Relaxed surfaces of F4H3NO (Cc)

Miller indices refer to the conventional cell with roughly a = 8.8 Å, b = 7.5 Å, c = 5.8 Å, beta = 101.5°. A slab's termination, or an adsorbate's site, needn't be the most stable one. Unless it was free, the lattice is the bulk crystal's, which may come from another functional.

A (31-1) slab (40 F, 30 H, 10 N and 10 O atoms), relaxed in r2SCAN+rVV10 with the first 24 atoms held:
90
Lattice="7.3874 0 0 -0.2209 9.355 0 0 0 24.9784" pbc="T T F"
H 5.741 3.909 10.3
H 7.058 8.641 10.406
F 5.27 3.1 10.578
F 0.185 7.874 10.736
F 1.632 1.117 11.648
F 3.883 5.762 11.671
H 2.113 0.336 11.996
N 5.8 1.328 12.039
H 3.401 4.98 12.024
F 0.33 3.8 12.322
N 6.042 5.457 12.279
H 1.303 3.826 12.387
H 4.004 8.546 12.511
F 4.989 8.547 12.501
F 2.596 8.578 12.541
F 2.732 3.86 12.558
O 6.406 6.429 12.56
O 6.656 1.534 12.655
H 1.935 7.349 12.894
H 3.473 2.725 13
F 1.464 6.54 13.172
F 3.987 1.958 13.33
F 5.213 4.556 14.242
F 0.077 9.202 14.265
F 1.44 3.455 6.408
F 3.921 8.233 6.562
H 2.016 2.785 6.78
N 5.863 3.78 6.843
H 3.4 7.457 6.884
F 0.32 6.263 7.058
H 1.294 6.268 7.148
F 5.21 1.772 7.225
N 5.988 7.89 7.151
H 4.191 1.731 7.291
F 2.883 1.705 7.404
F 2.714 6.343 7.374
O 6.365 8.866 7.405
O 6.664 3.959 7.537
H 2.229 0.46 7.686
H 3.453 5.2 7.705
F 1.477 9.029 7.927
F 4.009 4.431 7.982
F 5.229 7.018 9.027
F 0.311 2.31 9.094
H 7.22 1.521 9.441
H 5.719 6.224 9.379
N 1.986 7.268 9.464
F 4.15 0.347 9.678
N 2.476 2.015 9.715
H 5.12 0.372 9.778
F 6.545 0.398 9.928
H 0.43 5.107 9.881
F 1.41 5.108 9.861
F 6.393 5.138 9.883
O 2.835 2.992 9.984
O 2.842 7.462 10.084
H 5.695 3.796 14.635
H 6.971 8.43 14.63
N 1.993 4.775 14.687
F 3.912 7.225 14.87
F 1.401 2.613 15.019
H 4.883 7.268 14.972
N 2.217 8.869 14.964
H 0.426 2.635 15.112
F 6.304 7.308 15.145
O 2.816 0.49 15.207
F 6.392 2.703 15.223
O 2.854 4.957 15.302
H 5.739 1.425 15.505
H 7.028 6.182 15.582
F 5.294 0.592 15.722
F 0.141 5.4 15.91
F 3.933 3.283 16.912
F 1.409 8.008 16.887
H 3.381 2.501 17.227
H 1.924 7.207 17.196
N 5.53 8.21 17.315
N 6.067 3.008 17.484
F 0.325 1.374 17.601
H 1.307 1.435 17.64
F 2.724 1.394 17.613
F 2.6 6.099 17.593
H 3.921 6.129 17.688
F 4.933 6.137 17.739
O 6.42 3.987 17.755
O 6.399 8.373 17.931
H 1.902 4.84 18.02
H 3.52 0.392 18.156
F 1.454 4.019 18.241
F 3.909 9.072 18.547

A (010) slab (32 F, 24 H, 8 N and 8 O atoms), relaxed in r2SCAN+rVV10:
72
Lattice="5.6024 0 0 -3.8426 8.5386 0 0 0 29.0234" pbc="T T F"
F 0.471 1.978 7.168
H 1.2 2.108 7.793
F 1.604 5.085 7.789
F -1.101 8.053 7.835
H 0.908 5.548 8.32
H -0.794 7.274 8.337
N 4.827 0.514 8.367
O -1.644 4.267 8.692
O 1.683 8.283 8.652
F 2.048 2.255 8.981
F -0.058 6.254 9.014
N 3.035 4.326 9.245
H 2.897 1.418 9.681
H 1.032 2.895 9.77
F 3.6 0.882 10.135
F 0.291 3.393 10.163
F -2.691 6.422 10.208
H 0.016 6.307 10.416
H -2.741 6.425 11.185
F 0.693 0.756 11.305
F 3.139 3.399 11.443
F 0.083 6.356 11.397
H 0.07 1.309 11.824
H 3.807 2.863 11.914
N 0.235 4.276 12.347
O 3.101 0.009 12.492
F -0.782 2.134 12.63
F -2.751 6.466 12.62
O 1.198 4.269 12.826
N 2.131 0.026 12.954
H -1.875 5.641 13.346
H 1.838 7.158 13.385
F -1.246 5.075 13.852
F 1.182 7.685 13.878
F 2.039 2.088 13.988
H -0.786 2.078 14.054
F -0.762 2.088 15.035
H 2.015 2.078 14.97
F -1.619 7.685 15.145
F 1.555 5.075 15.171
H -0.963 7.158 15.638
H 0.927 5.641 15.678
N 4.932 0.026 16.07
O -1.603 4.269 16.197
F 2.019 2.134 16.393
F 0.05 6.466 16.403
O 0.3 0.009 16.531
N 3.036 4.276 16.676
H 1.006 2.863 17.11
H 2.871 1.309 17.199
F 0.337 3.399 17.581
F -2.718 6.356 17.626
F 3.494 0.756 17.718
H 0.06 6.425 17.838
H -2.785 6.307 18.607
F 0.11 6.422 18.816
F 0.799 0.882 18.888
F 3.092 3.393 18.86
H 0.096 1.418 19.342
H 3.833 2.895 19.254
N 0.234 4.326 19.778
F -0.753 2.255 20.042
F 2.743 6.254 20.009
O 1.157 4.267 20.332
O -1.118 8.283 20.371
N 2.026 0.514 20.656
H -1.893 5.548 20.703
H 2.007 7.274 20.687
H 4.001 2.108 21.23
F -1.198 5.085 21.234
F 1.7 8.053 21.188
F 3.273 1.978 21.856

A (31-1) slab (40 F, 30 H, 10 N and 10 O atoms), relaxed in r2SCAN+rVV10 with the first 34 atoms held:
90
Lattice="7.3874 0 0 -0.2209 9.355 0 0 0 25.6521" pbc="T T F"
H 2.113 0.336 10.751
N 5.8 1.328 10.793
H 3.401 4.98 10.779
N 6.042 5.457 11.034
F 0.33 3.8 11.077
H 1.303 3.826 11.142
F 2.732 3.86 11.313
O 6.406 6.429 11.315
H 4.004 8.546 11.266
F 4.989 8.547 11.255
F 2.596 8.578 11.295
O 6.656 1.534 11.41
H 1.935 7.349 11.648
H 3.473 2.725 11.754
F 1.464 6.54 11.926
F 3.987 1.958 12.085
F 5.213 4.556 12.997
F 0.077 9.202 13.019
H 5.694 3.776 13.345
N 1.994 4.768 13.387
H 6.982 8.419 13.373
N 2.236 8.897 13.628
F 3.911 7.239 13.671
H 4.885 7.266 13.736
F 1.404 2.632 13.849
O 2.821 0.514 13.909
H 0.419 2.631 13.86
F 6.398 2.662 13.889
F 6.314 7.3 13.907
O 2.85 4.974 14.004
H 5.738 1.433 14.242
H 7.054 6.165 14.348
F 5.267 0.625 14.52
F 0.181 5.398 14.679
F 2.891 8.537 6.369
F 3.366 5.467 6.871
H 3.468 9.058 6.914
H 4.164 5.99 6.964
F 5.284 6.853 7.538
F 0.369 2.443 7.951
H 5.807 6.182 8.048
N 2.126 7.034 8.086
F 4.291 0.455 8.152
H 7.259 1.639 8.217
H 5.295 0.455 8.34
N 2.442 2.083 8.431
F 6.563 0.481 8.646
O 2.829 3.045 8.713
F 6.415 5.145 8.728
H 0.408 5.104 8.787
F 1.394 5.121 8.866
O 2.809 7.36 8.852
H 5.764 3.893 9.014
H 7.05 8.595 8.991
F 5.27 3.089 9.264
F 0.157 7.807 9.261
F 1.653 1.103 10.336
F 3.892 5.745 10.397
F 1.409 8.004 15.534
F 3.884 3.262 15.562
H 1.908 7.227 15.895
H 3.376 2.513 15.958
N 5.583 8.209 16.042
F 0.315 1.333 16.254
H 1.292 1.381 16.331
N 6.029 2.985 16.271
F 2.591 6.143 16.426
F 2.701 1.406 16.496
O 6.398 3.964 16.516
H 3.98 6.111 16.468
F 4.97 6.092 16.489
O 6.448 8.399 16.65
H 1.923 4.882 16.761
H 3.456 0.295 16.931
F 1.487 4.055 17.005
F 3.753 8.882 17.264
F 5.152 2.157 18.23
F 0.219 6.798 18.321
H 5.668 1.383 18.521
N 1.837 2.238 18.727
H 6.938 5.68 18.679
N 1.962 6.521 18.818
F 6.432 0.24 18.951
F 6.467 4.843 18.973
H 0.046 0.382 19.098
H 4.942 4.945 19.084
O 2.411 7.487 19.055
F 3.99 4.994 19.165
F 1.324 0.562 19.316
O 2.741 2.515 19.27

A (20-1) slab (24 F, 18 H, 6 N and 6 O atoms), relaxed in r2SCAN+rVV10 with the first 18 atoms held:
54
Lattice="7.4952 0 0 -3.7476 6.3662 0 0 0 23.5867" pbc="T T F"
F 4.394 2.208 10.217
H 4.89 3.046 10.287
H -0.424 4.28 10.406
F 0.556 4.299 10.401
H -2.578 5.464 10.418
F -3.073 6.315 10.409
F -1.848 4.259 10.458
N 2.221 1.544 10.844
O 1.736 2.251 11.491
F 3.101 4.286 12.096
H 2.606 5.124 12.166
F 3.191 0.011 12.279
H 6.325 1.175 12.297
F -0.675 2.027 12.287
F 1.848 6.336 12.336
H 0.424 6.358 12.285
N 5.274 3.621 12.722
O -1.736 4.329 13.37
F 0.616 4.314 6.397
H 1.081 5.159 6.447
F 5.581 0.043 6.717
F 0.578 0.086 6.72
H 7.121 0.087 6.657
H 4.864 1.259 6.743
F 4.388 2.113 6.847
N -1.574 3.701 6.869
O -2.002 4.423 7.539
F -0.536 2.297 8.439
F 3.056 0.022 8.475
H 2.59 0.874 8.463
H 0.433 2.223 8.482
H 2.636 3.328 8.609
F 3.127 4.177 8.607
F 1.87 2.127 8.779
N 1.561 5.804 8.769
O 5.776 0.174 9.404
H 1.07 0.766 14.028
F -3.16 6.296 14.042
H 3.317 2.061 14.217
F 1.829 2.003 14.336
F 4.275 2.118 14.3
H 1.084 3.242 14.29
F 0.586 4.069 14.411
N 2.134 5.718 14.482
O 5.447 0.075 15.152
F -1.902 4.161 16.075
H 4.17 4.208 16.056
F 3.193 4.268 16.104
H -1.254 5.299 16.127
H -1.185 2.95 16.181
F -0.766 6.19 16.218
F -0.713 2.096 16.311
N 1.528 1.434 16.354
O 2.018 2.154 16.999

A (001) slab (24 F, 18 H, 6 N and 6 O atoms), relaxed in r2SCAN+rVV10 with the first 18 atoms held:
54
Lattice="5.7485 0 0 -0.8622 5.6835 0 0 0 28.3932" pbc="T T F"
H 4.476 5.476 11.947
F 0.219 0.546 11.961
F 3.59 4.361 11.955
N 5.072 2.595 12.554
F 2.99 1.519 12.809
H 2.625 4.228 12.974
O -0.21 2.833 13.492
H 2.391 1.381 13.567
F 1.969 4.139 13.703
H 0.572 0.068 14.691
F 1.542 1.112 14.698
F 4.808 5.017 14.705
N 2.648 5.595 15.298
F 4.262 2.131 15.553
H 1.528 2.085 15.717
O 2.483 5.097 16.236
H 4.308 2.744 16.311
F 1.518 2.747 16.446
H 4.305 0.626 6.613
F 2.671 5.121 6.604
F 4.94 1.371 6.655
N 4.047 3.466 6.919
F 2.118 2.238 7.294
H 1.801 4.994 7.459
O 4.546 3.694 7.845
H 1.513 2.208 8.036
F 1.089 4.855 8.24
F 4.816 0.1 9.336
H 5.406 0.876 9.259
F 0.62 1.95 9.262
N 2.581 0.575 9.66
F 3.412 2.866 10.005
H 0.62 2.749 10.263
O 2.418 0.116 10.623
H 3.455 3.481 10.743
F 0.64 3.371 11.093
F 4.471 3.62 17.533
H -0.385 4.734 17.536
F 0.267 5.456 17.644
N 0.263 1.853 17.933
F 3.924 0.783 18.39
H 3.594 3.512 18.501
O 0.704 2.106 18.885
H 3.34 0.641 19.142
F 2.945 3.424 19.284
F 2.514 0.334 20.341
H 0.719 4.943 20.286
F 0.085 4.201 20.382
N 3.644 4.758 20.788
H 2.141 1.346 21.177
F 5.082 1.464 21.492
H 0.236 1.756 21.639
O 3.456 4.248 21.726
F 1.734 2.033 21.776

A (110) slab (48 F, 36 H, 12 N and 12 O atoms), relaxed in r2SCAN+rVV10 with the first 42 atoms held:
108
Lattice="5.6024 0 0 -3.8426 11.3616 0 0 0 29.8321" pbc="T T F"
F 3.437 1.031 12.093
H 2.811 1.792 12.102
F 1.944 2.902 12.106
F -1.286 6.712 12.093
H -1.911 7.473 12.102
F -2.779 8.583 12.106
F 0.636 0.141 13.107
H 0.93 2.919 13.128
F 1.515 5.821 13.107
H 1.81 8.6 13.128
O 3.949 4.564 13.416
O -0.773 10.245 13.416
F 0.262 2.975 13.837
N 2.99 4.24 13.777
F 1.141 8.656 13.837
N -1.732 9.921 13.777
H 0.01 0.248 13.861
H 0.89 5.929 13.861
H 3.732 1.412 14.845
F 3.063 2.122 14.809
H -0.991 7.093 14.845
F -1.66 7.803 14.809
F 4.745 0.396 14.961
F 0.023 6.077 14.961
F 2.816 5.173 15.886
F -1.907 10.854 15.886
H 0.004 5.098 15.997
H 0.884 10.779 15.997
N 0.189 2.226 16.071
N 1.069 7.907 16.071
O 1.148 1.91 16.439
O 2.028 7.591 16.439
H 2.805 4.539 16.634
H -1.917 10.22 16.634
F 0.015 4.439 16.723
F 0.895 10.12 16.723
F 4.317 1.767 17.726
H 3.691 2.528 17.735
F 2.824 3.638 17.739
F -0.406 7.448 17.726
H -1.031 8.209 17.735
F -1.899 9.319 17.739
F 3.46 5.893 6.61
H 2.853 6.631 6.632
F 2.025 7.927 6.706
O -1.729 9.41 7.434
F 1.44 11.114 7.544
F 0.789 5.206 7.587
H 0.947 7.871 7.587
H -0.298 1.27 7.738
O 2.995 3.769 7.768
N -2.661 9.1 7.9
F -0.432 2.17 8.044
N 2.021 3.572 8.181
H 0.059 5.238 8.25
F 0.23 7.988 8.26
H 0.821 10.93 8.317
F 2.12 1.283 9.044
H 2.757 0.567 9.209
H -1.875 6.382 9.218
F -0.882 5.28 9.298
F 3.114 7.128 9.264
F -0.02 10.958 9.359
H -0.882 4.353 10.32
F 1.976 4.439 10.265
F -2.788 10.173 10.251
N 4.9 1.502 10.433
N 0.186 7.171 10.42
H -0.027 9.968 10.403
O 0.256 1.187 10.806
O 1.148 6.858 10.785
H 1.945 3.802 11.012
H -2.795 9.527 10.973
F -0.856 3.684 11.056
F 0.005 9.341 11.15
F 1.544 0.873 18.744
F 2.427 6.562 18.709
H -2.876 9.333 18.75
H 1.762 3.632 18.78
O -0.765 5.241 19.049
O 0.102 11.003 19.027
N 3.879 4.935 19.426
N -0.864 10.677 19.369
H 0.945 0.998 19.516
F 1.103 3.653 19.485
H 1.823 6.684 19.467
F 2.049 9.411 19.465
H -0.105 7.82 20.405
F -0.789 8.515 20.362
H 4.662 2.213 20.514
F 3.92 2.826 20.479
F 0.086 1.119 20.62
F 0.987 6.901 20.606
H 5.426 0.22 21.49
F -1.803 5.98 21.485
N 1.953 8.619 21.563
F -1.179 11.173 21.737
H 0.972 5.875 21.765
O -2.685 8.382 21.981
H -0.27 11.039 22.017
N 1.119 2.967 22.081
F 1.241 10.854 22.143
H 3.807 5.297 22.211
O 2.001 2.534 22.551
F 1.015 5.361 22.566
F -0.328 2.617 23.201
H -1.113 3.603 23.196
F 3.779 4.371 23.222

A (22-1) slab (40 F, 30 H, 10 N and 10 O atoms), relaxed in r2SCAN+rVV10 with the first 26 atoms held:
90
Lattice="5.7485 0 0 -0.8529 11.7536 0 0 0 25.8289" pbc="T T F"
F -0.256 4.72 10.794
H 1.696 1.679 11.041
N 1.106 8.108 11.295
O 0.638 9.069 11.409
H 0.714 4.339 11.767
F 2.583 1.286 12.085
N 3.525 4.849 12.13
F 3.187 7.961 12.391
F 5.512 0.043 12.547
F 1.365 4.089 12.457
H 1.869 11.669 12.501
H 3.547 2.19 12.574
H 3.787 8.619 12.791
F 1.916 10.741 12.802
F 4.204 2.839 12.918
O 3.69 5.547 12.931
H 4.649 10.879 12.904
F 0.21 6.821 12.996
F 4.635 9.579 13.448
H 0.839 6.538 13.694
N 1.101 1.214 13.948
O 0.634 2.175 14.062
H -0.143 9.198 14.42
F 1.725 6.145 14.739
N 2.667 9.709 14.783
F 0.507 8.948 15.11
N 4.738 6.221 6.6
F 3.457 3.182 6.765
F 2.233 6.073 6.842
H 1.981 6.985 7.028
H 4.143 3.823 7.147
H 3.557 1.713 7.19
O 4.988 7.098 7.197
F 0.401 2.017 7.443
F 1.582 8.344 7.445
F 4.194 9.536 7.419
F 3.412 0.826 7.522
H 4.743 10.283 7.628
H 0.539 1.073 7.715
F 4.924 4.752 7.676
F -0.264 11.531 8.227
H 2.019 8.395 8.323
N 1.878 3.172 8.531
O 1.477 4.168 8.611
H 0.726 11.202 9.138
N 3.548 11.66 9.369
F 2.613 8.157 9.589
F 3.925 3.092 9.833
F 1.374 10.952 9.848
F -0.262 6.958 9.929
H 2.75 6.799 9.97
O 4.543 0.655 10.131
H 4.578 3.735 10.137
H 3.599 9.077 10.051
F 2.718 5.856 10.249
H -0.248 6.03 10.254
F 1.038 1.992 10.394
F 4.198 9.737 10.457
F 3.213 1.107 15.128
H 1.832 4.775 15.238
H 2.575 7.055 15.338
F 4.501 4.99 15.403
H 3.841 1.751 15.466
O 2.869 10.435 15.549
F 1.808 3.899 15.662
H 4.62 4.048 15.693
F 0.205 0.004 15.786
F 3.116 7.699 15.859
F 4.702 2.758 16.196
H 0.07 11.44 16.367
N 0.153 6.228 16.503
O -0.305 7.195 16.612
H -0.001 2.42 17.151
F 1.059 10.974 17.291
N 2.824 2.752 17.491
H 2.712 0.113 17.88
F 0.625 2.216 17.871
H 0.941 9.646 17.878
F 3.549 9.618 17.993
O 3.036 3.431 18.302
F 1.888 5.799 18.31
F 3.298 0.77 18.373
H 3.465 8.353 18.436
F 0.72 8.842 18.375
H 2.521 6.529 18.534
F 5.258 5.007 18.613
H 0.407 5.271 18.732
F 3.516 7.432 18.841
O 4.817 11.388 18.907
N 4.525 10.393 19.259

A (11-2) slab (40 F, 30 H, 10 N and 10 O atoms), relaxed in r2SCAN+rVV10 with the first 29 atoms held:
90
Lattice="5.7485 0 0 0.8669 11.9624 0 0 0 25.8483" pbc="T T F"
F 2.588 7.389 10.708
H 4.649 10.531 10.901
O 3.69 3.095 11.567
H 3.552 7.739 11.674
F 5.497 10.811 12.029
N 1.106 6.095 12.051
F 1.911 0.146 12.321
F 4.208 7.994 12.363
H 4.644 0.181 12.488
F 5.959 4.003 12.463
H 0.719 9.88 12.501
H 1.864 1.039 12.713
F 4.655 1.104 12.832
H 0.839 3.327 12.796
F 3.187 5.256 12.771
O 0.638 6.737 12.775
F 1.369 9.234 12.85
N 3.529 10.019 13.112
F 1.725 2.339 13.315
H 3.787 5.481 13.508
O 3.694 10.008 14.174
H 2.69 2.689 14.281
F 4.635 5.761 14.636
N 0.243 1.045 14.657
F 1.916 7.058 14.928
F 3.346 2.944 14.97
H 5.605 4.829 15.108
H 4.649 7.093 15.095
F 5.963 10.915 15.07
F 5.126 5.995 6.742
N 1.995 4.323 6.87
F 6.344 9.032 6.914
H 4.708 5.17 6.977
F 3.486 10.371 6.987
H 1.587 8.105 7.242
H 6.361 10.309 7.329
H 3.591 11.248 7.348
F 1.328 2.478 7.46
F 4.25 3.804 7.493
F 2.24 7.41 7.5
N 4.531 8.35 7.545
O 1.55 5.001 7.577
H 1.943 1.668 7.691
F 6.304 11.239 7.716
F 2.626 0.669 8.069
H 4.769 3.773 8.369
O 4.586 8.265 8.621
H 3.583 0.925 9.027
N 1.927 11.146 9.339
F 5.472 3.908 9.469
F 2.82 5.244 9.682
F 4.212 1.163 9.762
H 5.49 5.289 9.929
F 1.059 9.081 9.894
H 0.706 2.933 9.961
H 2.756 6.146 10.077
O 1.5 11.772 10.104
F 5.518 6.215 10.224
H 1.702 8.41 10.182
F 4.043 10.314 10.171
F 1.331 2.314 10.369
N 3.49 3.097 10.51
F 2.359 0.248 15.325
H 1.889 7.957 15.306
O 5.529 1.687 15.386
H 0.849 10.239 15.384
F 0.49 4.177 15.476
F 4.685 7.995 15.493
N 2.626 4.935 15.676
F 1.783 9.268 15.914
H 2.959 0.448 16.062
O 2.762 4.935 16.743
H 2.675 9.675 16.815
F 3.736 0.715 17.258
N 5.958 7.686 17.335
F 3.334 10.006 17.513
F 0.84 2.118 17.735
H 3.843 2.196 17.667
H 5.609 11.792 17.715
F 4.787 6.161 17.882
H 0.678 3.032 17.992
F 3.888 3.093 17.988
O 5.712 8.506 18
F 6.271 11.191 18.125
H 5.684 5.094 18.2
H 3.446 6.777 18.152
F 2.579 7.192 18.215
N 2.702 11.934 18.172
F 0.673 4.485 18.426
O 2.887 11.929 19.239

A (111) slab (32 F, 24 H, 8 N and 8 O atoms), relaxed in r2SCAN+rVV10 with the first 27 atoms held:
72
Lattice="5.7485 0 0 4.0288 8.4459 0 0 0 27.56" pbc="T T F"
F 7.659 5.147 11.232
F 4.204 2.418 11.334
F 5.097 8.143 11.3
H 1.696 0.261 11.8
H 3.547 1.876 11.83
O 6.382 3.274 12.342
F 2.583 1.114 12.519
F 4.63 5.366 12.543
O 8.576 7.656 12.478
N 8.411 6.668 12.868
N 6.85 2.846 13.21
H 3.782 4.427 13.229
H 5.601 6.155 13.228
F 3.183 3.829 13.715
F 6.251 6.722 13.694
F 5.512 1.133 13.845
H 2.722 1.047 13.95
H 5.502 1.163 14.829
F 2.768 1.021 14.924
F 5.954 4.018 14.992
F 3.341 6.738 15.026
H 6.583 4.581 15.492
H 8.434 6.197 15.522
O 5.52 7.595 16.035
F 5.488 1.241 16.236
O 3.685 3.531 16.17
F 7.469 5.435 16.211
F 0.475 0.907 6.645
H 1.883 1.068 6.971
F 2.789 1.057 7.328
H 5.778 0.979 7.507
F 6.069 3.585 7.793
F 3.452 6.711 7.778
H 6.58 4.264 8.227
H 8.567 6.155 8.221
O 5.69 7.377 8.535
O 3.655 3.336 8.621
F 5.409 1.097 8.922
F 7.463 5.316 8.894
N 3.493 2.363 9.05
N 6.077 6.953 9.445
H 4.61 0.163 9.595
H 6.407 1.853 9.641
F 1.363 2.333 10.123
F 4.643 5.231 10.099
F 8.017 8.038 10.109
H 7.611 5.205 10.236
H 4.634 5.27 11.065
N 3.526 2.524 16.508
H 4.647 0.315 16.905
H 6.461 2.024 16.886
N 6.005 7.16 16.886
F 1.375 2.566 17.373
F 8.073 8.167 17.407
F 4.67 5.411 17.566
H 7.61 5.389 17.57
H 4.623 5.463 18.535
F 7.665 5.359 18.571
F 5.041 8.283 18.744
F 4.291 2.523 18.822
H 1.606 0.493 19.166
H 3.523 2.088 19.236
O 6.536 3.405 19.724
O 8.462 7.817 19.792
F 2.408 1.432 19.863
F 4.548 5.593 19.982
N 8.306 6.808 20.135
N 6.995 2.886 20.556
H 5.58 6.34 20.588
H 3.747 4.58 20.654
F 6.269 6.858 21.059
F 3.206 3.969 21.179

A (010) slab (64 F, 48 H, 16 N and 16 O atoms), relaxed in r2SCAN+rVV10:
144
Lattice="5.6024 0 0 -2.0828 17.0772 0 0 0 29.0234" pbc="T T F"
F 2.953 10.614 6.631
H 1.534 10.716 7.036
F 0.683 10.657 7.495
H 3.394 10.711 7.499
F 1.347 4.885 7.74
F 3.695 7.349 7.665
F -0.129 15.767 7.705
F 3.133 13.495 7.76
H 0.823 5.538 8.246
H 4.416 7.039 8.208
H 2.668 14.2 8.248
H 0.662 15.61 8.217
N 1.024 8.485 8.477
N 5.021 0.089 8.611
O 3.818 4.255 8.603
O 0.057 12.96 8.604
F 0.047 6.504 8.946
F 3.741 10.826 8.885
F 1.952 15.231 8.946
F 2.047 2.21 8.995
O 1.966 8.528 8.994
O 0.363 0.065 9.126
N 2.896 4.233 9.165
N -0.858 12.915 9.17
H -1.031 9.911 9.526
H 2.871 1.442 9.593
H 0.977 2.826 9.678
H 2.705 11.503 9.66
F 3.57 0.814 10.035
F -0.442 9.252 9.969
F 0.208 3.29 10.081
F 2.002 12.006 10.107
F 2.814 6.352 10.208
F -0.959 14.944 10.288
H 0.019 6.434 10.358
H 1.873 15.083 10.389
H 2.825 6.386 11.184
F 0.028 6.411 11.341
H -0.98 14.952 11.27
F 3.101 3.418 11.417
F 2.41 9.362 11.381
F -0.759 11.944 11.362
F 1.844 15.003 11.36
F 0.67 0.79 11.507
H 3.76 2.909 11.919
H 1.794 9.934 11.893
H -0.086 11.453 11.868
H 0.036 1.374 11.991
N 0.203 4.308 12.252
N 1.973 12.876 12.307
O -0.749 8.608 12.448
O 3.111 0.085 12.524
F 2.862 6.482 12.615
F 0.933 10.771 12.634
F 4.772 2.212 12.697
O 1.166 4.312 12.73
F -0.974 15.02 12.685
O 2.94 12.862 12.775
N 3.894 8.595 12.933
N 2.16 0.07 13.026
H 3.73 5.645 13.342
H 1.849 7.181 13.35
H -0.103 14.19 13.407
H 3.615 15.727 13.431
F 4.361 5.068 13.832
F 1.182 7.71 13.829
F 3.726 10.682 13.922
F 0.534 13.612 13.888
F 2.947 16.253 13.91
F 1.966 2.161 13.982
H 4.758 2.163 14.12
H 0.911 10.715 14.062
H 3.716 10.701 14.903
H 1.953 2.177 14.962
F 0.925 10.699 15.042
F 4.767 2.144 15.101
F 1.576 5.074 15.136
F 3.989 7.714 15.113
F 3.32 13.606 15.192
F 0.141 16.249 15.194
H 0.938 5.652 15.617
H 4.656 7.189 15.593
H 2.689 14.183 15.681
H 0.808 15.719 15.674
N 1.119 8.608 15.997
N 4.936 0.057 16.091
O 3.982 4.324 16.249
F 0.067 6.481 16.339
F 3.731 10.751 16.327
O 0.125 12.851 16.294
F 1.974 2.233 16.389
F 1.82 15.021 16.409
O 2.07 8.623 16.499
O 0.292 0.07 16.576
N 3.014 4.337 16.716
N -0.838 12.847 16.771
H -1.006 9.912 17.032
H 2.835 1.396 17.13
H 2.719 11.447 17.105
H 0.955 2.915 17.155
F -0.372 9.329 17.517
F 3.451 0.823 17.642
F 2.06 11.957 17.607
F 0.283 3.406 17.661
F 2.886 6.465 17.664
F -1.013 14.95 17.683
H 0.062 6.414 17.753
H 1.783 14.924 17.839
H 2.914 6.544 18.635
F 0.082 6.406 18.735
H -1.022 14.973 18.665
F 1.772 14.891 18.816
F 3.044 3.467 18.917
F -0.834 11.828 18.942
F 2.528 9.352 18.989
F 0.599 0.713 19.054
H -0.065 11.365 19.345
H 3.746 2.964 19.363
H 1.83 9.981 19.43
H 0.01 1.373 19.498
N 0.184 4.376 19.853
O -0.678 8.603 19.897
N 1.855 12.772 19.858
F 1.006 10.749 20.028
O 0.925 17.067 20.029
F 4.783 2.288 20.138
F 2.993 6.693 20.077
F -0.994 15.043 20.077
O 1.098 4.421 20.419
N 3.979 8.627 20.412
O 2.777 12.794 20.42
N -0.017 17.024 20.546
H 3.709 5.662 20.775
H 1.704 7.072 20.807
H -0.218 14.077 20.777
H 3.374 15.577 20.815
F 4.174 4.956 21.263
F 0.913 7.229 21.319
F 0.305 13.424 21.283
F 2.653 15.887 21.359
F 1.725 2.119 21.528
H 4.435 2.173 21.525
H 2.575 2.177 21.987
F 3.994 2.075 22.393
